Relaxed structures: Imma BaAg2(011) on I41/amd YVO4(100)

3 cells of BaAg2(011) on 2 of YVO4(100), with [11-1] along [001]; the film is strained by +4.7% and −0.6% in the plane and −2.0% along its normal. The learned potential PET-MAD placed the film on the substrate, for up to three pairs of terminations. DFT then relaxed up to 6 Å on each side of the interface, with the rest of the substrate held and the rest of the film rigid, and the same atoms of each slab alone.

The interface (24 Ag, 12 Ba, 96 O, 24 V and 24 Y atoms), relaxed in r2SCAN+rVV10:
180
Lattice="6.2837 0 0 0 14.2078 0 0 0 44.8" pbc="T T F"
O 5.881 0.001 6.689
O 5.119 3.547 6.688
O 5.881 7.105 6.689
O 5.119 10.651 6.688
O 3.581 1.297 7.823
O 1.136 2.249 7.822
O 1.136 4.851 7.817
O 3.584 5.801 7.82
O 3.581 8.401 7.823
O 1.136 9.353 7.822
O 1.136 11.954 7.817
O 3.584 12.904 7.82
V 6.276 3.55 7.874
V 4.726 7.101 7.877
V 6.276 10.654 7.874
V 4.726 14.205 7.877
Y 3.182 3.549 8.014
Y 1.534 7.101 8.013
Y 3.182 10.652 8.014
Y 1.534 14.205 8.013
O 5.217 3.552 9.252
O 5.785 7.098 9.254
O 5.217 10.656 9.252
O 5.785 14.202 9.254
O 2.678 3.553 10.19
O 2.038 7.1 10.191
O 2.678 10.656 10.19
O 2.038 14.204 10.191
V 3.14 0 11.502
Y 6.272 -0.001 11.478
O 4.229 1.308 11.505
O 0.488 2.243 11.505
V 1.575 3.552 11.501
Y 4.727 3.552 11.476
O 0.484 4.859 11.506
O 4.228 5.795 11.51
V 3.14 7.104 11.502
Y 6.272 7.103 11.478
O 4.229 8.412 11.505
O 0.488 9.347 11.505
V 1.575 10.656 11.501
Y 4.727 10.656 11.476
O 0.484 11.963 11.506
O 4.228 12.899 11.51
O 2.048 0 12.807
O 2.665 3.552 12.807
O 2.048 7.104 12.807
O 2.665 10.656 12.807
O 5.807 0 13.732
O 5.189 3.552 13.732
O 5.807 7.104 13.732
O 5.189 10.656 13.732
Y 1.571 0 15.045
V 4.713 0 15.045
O 3.619 1.313 15.045
O 1.094 2.239 15.045
V 0 3.552 15.045
Y 3.142 3.552 15.045
O 1.094 4.865 15.045
O 3.619 5.79 15.045
Y 1.571 7.104 15.045
V 4.713 7.104 15.045
O 3.619 8.417 15.045
O 1.094 9.342 15.045
V 0 10.656 15.045
Y 3.142 10.656 15.045
O 1.094 11.969 15.045
O 3.619 12.894 15.045
O 5.807 0 16.359
O 5.189 3.552 16.359
O 5.807 7.104 16.359
O 5.189 10.656 16.359
O 2.048 0 17.284
O 2.665 3.552 17.284
O 2.048 7.104 17.284
O 2.665 10.656 17.284
Y 0 0 18.597
V 3.142 0 18.597
O 4.236 1.313 18.597
O 0.477 2.239 18.597
V 1.571 3.552 18.597
Y 4.713 3.552 18.597
O 0.477 4.865 18.597
O 4.236 5.79 18.597
Y 0 7.104 18.597
V 3.142 7.104 18.597
O 4.236 8.417 18.597
O 0.477 9.342 18.597
V 1.571 10.656 18.597
Y 4.713 10.656 18.597
O 0.477 11.969 18.597
O 4.236 12.894 18.597
O 2.048 0 19.91
O 2.665 3.552 19.91
O 2.048 7.104 19.91
O 2.665 10.656 19.91
O 5.807 0 20.835
O 5.189 3.552 20.835
O 5.807 7.104 20.835
O 5.189 10.656 20.835
V 0.006 3.558 22.137
Y 3.143 3.559 22.108
O 1.093 4.873 22.141
Y 1.585 7.111 22.149
V 4.716 7.11 22.146
Y 3.131 10.654 22.144
V 6.282 10.654 22.147
O 3.621 12.893 22.138
Y 1.575 14.205 22.112
V 4.708 14.206 22.135
O 3.623 1.313 22.151
O 1.093 2.243 22.153
O 3.619 5.802 22.166
O 3.618 8.417 22.164
O 1.095 9.345 22.164
O 1.093 11.963 22.162
O 5.193 3.572 23.469
O 5.812 7.12 23.485
O 5.188 10.645 23.483
O 5.812 14.194 23.463
O 2.648 3.61 24.344
O 2.696 10.654 24.436
O 2.093 14.16 24.353
O 2.024 7.127 24.461
Y 0.091 0.008 25.576
Y 4.637 3.55 25.598
Y 6.247 7.124 25.643
V 3.184 0.003 25.678
O 0.439 2.234 25.719
V 1.54 3.552 25.653
Y 4.743 10.655 25.656
O 4.293 1.321 25.773
O 4.231 5.798 25.776
V 3.079 7.071 25.814
V 1.624 10.692 25.777
O 0.484 11.975 25.754
O 0.511 9.351 25.903
O 0.37 4.836 25.955
O 4.191 8.412 25.988
O 4.368 12.939 25.987
O 2.63 3.52 26.945
O 2.084 0.03 26.966
O 2.799 10.785 27.042
O 1.893 6.966 27.089
Ba 0.942 4.622 28.751
Ba 2.512 8.911 28.803
Ba 4.057 13.464 28.79
Ag 1.251 1.024 29.36
Ag 3.992 5.586 29.375
Ag 5.592 10.405 29.388
Ag 3.466 2.825 30.032
Ag 5.64 7.672 30.123
Ag 1.099 12.443 30.136
Ag 5.76 1.882 31.26
Ag 1.729 6.602 31.331
Ag 3.567 11.306 31.299
Ag 1.568 3.769 32.189
Ag 3.642 8.536 32.24
Ag 5.588 13.294 32.234
Ba 2.484 0.476 32.384
Ba 4.741 5.165 32.397
Ba 0.456 9.979 32.412
Ba 5.822 1.867 34.696
Ba 1.633 6.603 34.696
Ba 3.728 11.339 34.696
Ag 2.697 3.287 34.843
Ag 4.792 8.023 34.843
Ag 0.603 12.759 34.843
Ag 2.593 0.499 35.782
Ag 4.688 5.235 35.782
Ag 0.498 9.971 35.782
Ag 0.728 4.178 37.042
Ag 2.823 8.914 37.042
Ag 4.917 13.65 37.042
Ag 0.62 1.391 37.678
Ag 2.714 6.127 37.678
Ag 4.809 10.863 37.678
Ba 3.758 2.815 38.076
Ba 5.853 7.551 38.076
Ba 1.663 12.287 38.076

The strained slab of Imma BaAg2(011) alone (24 Ag and 12 Ba atoms), relaxed in r2SCAN+rVV10:
36
Lattice="6.2837 0 0 0 14.2078 0 0 0 22.4" pbc="T T F"
Ba 0.447 4.266 6.675
Ba 2.541 9.003 6.675
Ba 4.636 13.737 6.675
Ag 1.49 0.957 7.075
Ag 3.585 5.693 7.075
Ag 5.679 10.428 7.078
Ag 3.476 2.906 7.699
Ag 5.568 7.642 7.705
Ag 1.381 12.378 7.704
Ag 5.801 1.854 8.965
Ag 1.612 6.591 8.966
Ag 3.706 11.326 8.968
Ag 1.492 3.805 9.927
Ag 3.596 8.538 9.922
Ag 5.685 13.277 9.925
Ba 2.56 0.484 10.064
Ba 4.652 5.214 10.065
Ba 0.47 9.952 10.066
Ba 5.845 1.836 12.346
Ba 1.655 6.572 12.346
Ba 3.75 11.308 12.346
Ag 2.72 3.257 12.492
Ag 4.814 7.993 12.492
Ag 0.625 12.729 12.492
Ag 2.615 0.469 13.432
Ag 4.71 5.205 13.432
Ag 0.52 9.941 13.432
Ag 0.75 4.147 14.692
Ag 2.845 8.883 14.692
Ag 4.939 13.619 14.692
Ag 0.642 1.36 15.328
Ag 2.736 6.096 15.328
Ag 4.831 10.832 15.328
Ba 3.78 2.784 15.725
Ba 5.875 7.52 15.725
Ba 1.686 12.256 15.725
